Relaxed structures from a DFT study of the aqueous cleavage of the Si-Sn bond of SiH3-SnH3 (a cluster model of SiGeSn) by HF; 3 further explicit waters

They can include metastable forms and fragments. Learned potentials proposed many of the starting structures.

The reactants' complex (1 F, 13 H, 3 O, 1 Si and 1 Sn atoms, singlet), relaxed in B3LYP-D4 in a continuum of water:
19
pbc="F F F"
Si 0.48 -1.312 -1.624
Sn -0.933 -2.454 0.208
F -0.695 2.795 -0.813
O 1.914 2.045 -0.117
O 0.746 0.62 1.932
O -1.608 1.369 0.909
H -0.047 0.043 -1.918
H 1.895 -1.186 -1.188
H 0.446 -2.112 -2.877
H -1.241 -4.101 -0.169
H -2.447 -1.663 0.393
H -0.129 -2.406 1.726
H -1.121 2.186 -0.109
H 1.071 2.352 -0.508
H 2.342 1.528 -0.817
H 0.913 -0.334 1.871
H 1.282 1.032 1.21
H -0.788 0.997 1.346
H -2.081 0.603 0.545

The products' complex (1 F, 13 H, 3 O, 1 Si and 1 Sn atoms, singlet), relaxed in B3LYP-D4 in a continuum of water:
19
pbc="F F F"
Si -1.437 0.08 -1.914
Sn -1.295 -0.234 2.468
F -2.454 -1.026 -2.679
O 2.288 -1.457 0.602
O -0.12 1.598 -0.941
O 2.403 0.719 -1.067
H -0.775 -0.841 -0.97
H -2.466 0.989 -1.375
H -0.659 0.52 -3.088
H -0.156 -1.484 2.189
H -1.685 -0.192 4.133
H -2.7 -0.531 1.539
H 0.84 1.322 -0.97
H -0.323 1.697 0.005
H 1.474 -1.411 1.133
H 3.066 1.328 -0.707
H 2.201 -2.281 0.097
H 2.408 -0.062 -0.46
H -0.607 1.266 2.006

An intermediate (1 F, 13 H, 3 O, 1 Si and 1 Sn atoms, singlet), relaxed in B3LYP-D4 in a continuum of water:
19
pbc="F F F"
Si 0.69 0.201 1.404
Sn 1.733 -0.091 3.998
F 0.008 0.386 -0.274
O 0.754 -0.379 -2.738
O -1.647 -0.374 -3.472
O -2.509 0.265 -1.205
H 1.295 -1.103 1.05
H 1.481 1.442 1.256
H -0.668 0.253 1.989
H 1.431 1.157 5.209
H 3.479 -0.224 4.226
H 1.261 -1.485 4.973
H -1.647 0.377 -0.739
H 1.297 0.3 -3.17
H 0.631 -0.073 -1.807
H -0.617 -0.401 -3.255
H -1.934 -1.275 -3.706
H -2.099 -0.109 -2.557
H -2.939 1.135 -1.182

An intermediate (1 F, 13 H, 3 O, 1 Si and 1 Sn atoms, singlet), relaxed in B3LYP-D4 in a continuum of water:
19
pbc="F F F"
Si -2.274 -0.727 0.51
Sn 1.299 1.756 1.548
F -3.152 -1.534 1.65
O 0.938 -1.279 -1.793
O -0.793 0.515 -1.294
O 2.319 -1.406 0.28
H -2.578 -1.439 -0.745
H -2.797 0.65 0.565
H -0.881 -0.87 0.969
H -0.128 1.945 2.62
H 1.888 3.413 1.908
H 0.353 2.364 0.119
H -1.273 0.893 -2.049
H 1.515 -1.022 -2.535
H 0.244 -0.525 -1.65
H 1.991 -2.105 0.872
H -0.362 1.276 -0.829
H 1.535 -1.349 -0.914
H 2.158 -0.556 0.768
